Relaxed point defects in V2SiO7 (Pa-3)

Each is one defect in a periodic cell, named by the atoms that it adds and removes. Nearby atoms may have rearranged, and its site needn't be the most stable one. Unless it was free, the lattice is the bulk crystal's, which may come from another functional.

One interstitial C atom (CO56Si8V16, net moment 4 μB), relaxed in r2SCAN with the lattice free:
81
Lattice="-0.028 8.1785 -8.0321 8.2292 -0.0307 -8.0351 -0.0191 -8.2315 -8.0856" pbc="T T T"
Si 4.081 -0.088 -20.12
O 5.629 0.544 -19.764
V 7.109 0.794 -19.014
O 7.167 2.443 -18.72
O 3.471 0.402 -18.518
V 7.229 4.188 -18.09
O 7.226 0.007 -17.523
V 3.207 0.8 -16.912
O 3.576 2.411 -16.685
O 1.594 0.431 -16.473
O 7.82 3.877 -16.362
Si 4.129 4.042 -16.089
Si 4.395 -4.365 -16.001
Si 8.189 -8.004 -15.93
O 4.328 -0.175 -15.918
O 5.688 -5.257 -15.497
O 7.518 1.333 -15.352
O 6.936 -1.092 -15.304
O 5.444 3.209 -15.267
O 4.762 -2.842 -15.208
V 7.119 2.977 -15.095
O 7.995 -6.67 -15.007
V 7.338 -5.077 -14.928
V 5.287 -1.249 -14.925
O 0.547 -0.869 -14.75
O 3.252 -4.628 -14.71
O 3.197 3.896 -14.672
O 7.614 3.677 -13.626
O 7.426 -4.46 -13.283
O 5.042 -0.873 -13.29
V 3.346 2.95 -13.24
V 3.065 -5.128 -13.079
V 0.967 -1.002 -13.078
O 4.004 1.365 -13.129
O 3.624 -6.689 -12.78
O 2.6 -0.682 -12.82
O 1.601 2.906 -12.8
O 0.592 -2.577 -12.634
Si 0.595 4.131 -12.555
O 1.491 -4.942 -12.54
O 4.045 -4.03 -12.134
O 8.077 -0.259 -12.08
Si 4.068 -0.01 -12.078
O 0.107 0.154 -12.112
O 4.119 3.945 -11.955
Si 8.196 4.065 -12.04
O 6.703 4.818 -11.558
O 7.604 2.458 -11.478
O 4.538 6.587 -11.365
O 6.373 -2.784 -11.341
O 5.581 0.575 -11.299
O 4.101 -1.434 -10.982
V 7.212 0.895 -11.046
O 0.541 4.503 -10.998
V 5.088 5.014 -11.043
V 4.772 -2.979 -10.938
O 3.132 0.81 -10.821
O 0.629 -3.802 -10.506
O 5.22 -3.921 -9.472
O 7.696 0.679 -9.419
O 4.924 4.578 -9.373
V 2.922 1.14 -9.174
O 0.206 6.36 -9.206
O 2.87 -3.38 -8.96
V 1.132 -3.162 -9.027
C 1.284 5.956 -9.002
O 1.288 0.922 -8.774
O 3.488 2.714 -8.823
O 2.355 5.595 -8.786
O 0.74 -1.531 -8.722
O 3.898 0.039 -8.246
Si -0.01 -0.074 -8.047
O 0.222 -4.075 -7.849
O 6.626 -0.497 -7.636
O 4.747 -2.51 -7.5
V 5.026 -0.89 -7.216
O 1.022 -0.232 -6.591
O 4.68 -0.514 -5.617
O 1.011 -2.651 -5.304
V 1.072 -0.937 -5.082
O 2.529 -0.633 -4.352
